Relaxed structures: Im-3m Na(110) on Pm-3m TiTc(100)

3 cells of Na(110) on 4 of TiTc(100), with [1-10] along [010]; the film is strained by +4.4% and −1.6% in the plane and +0.0% along its normal. The learned potential PET-MAD placed the film on the substrate, for up to three pairs of terminations. DFT then relaxed up to 6 Å on each side of the interface, with the rest of the substrate held and the rest of the film rigid, and the same atoms of each slab alone.

The interface (12 Na, 16 Tc and 16 Ti atoms), relaxed in r2SCAN+rVV10:
44
Lattice="-6.1761 0 0 -3.088 -6.1761 0 0 0 35.84" pbc="T T F"
Ti -6.168 -3.09 6.998
Ti -3.079 -3.09 6.998
Ti -6.168 -0.002 6.998
Ti -3.079 -0.002 6.998
Tc -7.714 -4.633 8.285
Tc -4.626 -4.633 8.285
Tc -4.626 -1.545 8.285
Tc -1.538 -1.545 8.285
Ti -9.26 -6.175 9.921
Ti -6.172 -6.175 9.921
Ti -6.172 -3.087 9.921
Ti -3.083 -3.087 9.921
Tc -7.717 -4.632 11.414
Tc -4.629 -4.632 11.414
Tc -4.629 -1.544 11.414
Tc -1.541 -1.544 11.414
Ti -6.173 -3.075 12.94
Ti -3.085 -3.101 12.941
Ti -6.173 0 12.986
Ti -3.084 0 12.964
Tc -7.708 -4.658 14.524
Tc -4.632 -4.661 14.527
Tc -4.622 -1.512 14.526
Tc -1.547 -1.516 14.524
Ti -3.083 -3.158 15.895
Ti -6.172 -3.014 15.895
Ti -6.172 -6.174 16.022
Ti -9.261 -6.174 16.206
Tc -7.393 -4.33 17.574
Tc -4.946 -4.331 17.569
Tc -4.313 -1.836 17.569
Tc -1.867 -1.843 17.571
Na -6.173 -6.166 19.909
Na -3.083 -3.994 20.007
Na -6.173 -2.137 20.002
Na -9.232 -6.15 23.073
Na -6.146 -4.107 23.051
Na -3.055 -2.015 23.059
Na -6.171 -6.148 26.075
Na -3.083 -4.089 26.075
Na -6.171 -2.031 26.075
Na -3.082 -6.144 29.03
Na -6.17 -4.085 29.03
Na -3.082 -2.027 29.03

The strained slab of Im-3m Na(110) alone (12 Na atoms), relaxed in r2SCAN+rVV10:
12
Lattice="-6.1761 0 0 -3.088 -6.1761 0 0 0 22.4" pbc="T T F"
Na -6.142 -6.145 6.792
Na -3.056 -4.085 6.789
Na -6.145 -2.025 6.793
Na -9.234 -6.145 9.694
Na -6.147 -4.089 9.7
Na -3.064 -2.02 9.702
Na -6.171 -6.141 12.656
Na -3.083 -4.083 12.656
Na -6.171 -2.024 12.656
Na -3.083 -6.137 15.611
Na -6.171 -4.079 15.611
Na -3.083 -2.02 15.611

The interface (12 Na, 16 Tc and 16 Ti atoms), relaxed in r2SCAN+rVV10:
44
Lattice="-6.1761 0 0 -3.088 -6.1761 0 0 0 35.84" pbc="T T F"
Tc -7.718 -4.631 6.879
Tc -4.63 -4.631 6.879
Tc -4.63 -1.543 6.879
Tc -1.542 -1.543 6.879
Ti -9.261 -6.174 8.224
Ti -6.172 -6.174 8.224
Ti -6.172 -3.086 8.224
Ti -3.084 -3.086 8.224
Tc -7.718 -4.631 9.766
Tc -4.63 -4.631 9.766
Tc -4.63 -1.544 9.766
Tc -1.542 -1.544 9.766
Ti -6.177 -3.088 11.335
Ti -3.089 -3.088 11.335
Ti -3.089 0 11.335
Ti -0.001 0 11.335
Tc -7.722 -4.631 12.863
Tc -4.634 -4.632 12.864
Tc -4.634 -1.544 12.863
Tc -1.546 -1.543 12.864
Ti -6.179 -6.175 14.381
Ti -3.09 -6.175 14.381
Ti -6.178 -3.087 14.38
Ti -3.09 -3.087 14.381
Tc -7.723 -4.631 16.008
Tc -4.635 -4.63 16.013
Tc -4.635 -1.54 16.008
Tc -1.546 -1.545 16.01
Ti -6.171 -6.175 17.345
Ti -6.174 -3.085 17.341
Ti -3.095 -3.086 17.341
Ti -0.013 0 17.345
Na -4.638 -4.446 20.151
Na -1.546 -2.134 20.196
Na -4.635 -0.381 20.296
Na -7.892 -4.358 23.144
Na -4.804 -2.353 23.218
Na -1.714 -0.249 23.229
Na -4.851 -4.379 26.196
Na -1.763 -2.32 26.196
Na -4.851 -0.261 26.196
Na -7.939 -4.375 29.151
Na -4.851 -2.316 29.151
Na -1.763 -0.257 29.151

The slab of Pm-3m TiTc(100) alone (16 Tc and 16 Ti atoms), relaxed in r2SCAN+rVV10:
32
Lattice="-6.1761 0 0 -3.088 -6.1761 0 0 0 24" pbc="T T F"
Tc -7.718 -4.631 6.794
Tc -4.63 -4.631 6.794
Tc -4.63 -1.543 6.794
Tc -1.542 -1.543 6.794
Ti -9.261 -6.174 8.139
Ti -6.172 -6.174 8.139
Ti -6.172 -3.086 8.139
Ti -3.084 -3.086 8.139
Tc -7.718 -4.631 9.681
Tc -4.63 -4.631 9.681
Tc -4.63 -1.544 9.681
Tc -1.542 -1.544 9.681
Ti -6.177 -3.088 11.25
Ti -3.089 -3.088 11.25
Ti -3.089 0 11.25
Ti -0.001 0 11.25
Tc -7.721 -4.632 12.78
Tc -4.633 -4.632 12.78
Tc -4.633 -1.544 12.78
Tc -1.545 -1.544 12.78
Ti -6.177 -3.088 14.291
Ti -3.089 -3.088 14.291
Ti -3.089 0 14.291
Ti -0.001 0 14.291
Tc -7.72 -4.633 15.939
Tc -4.632 -4.633 15.939
Tc -4.632 -1.545 15.939
Tc -1.544 -1.545 15.939
Ti -6.173 -3.092 17.261
Ti -3.085 -3.092 17.261
Ti -6.173 -0.004 17.261
Ti -3.085 -0.004 17.261
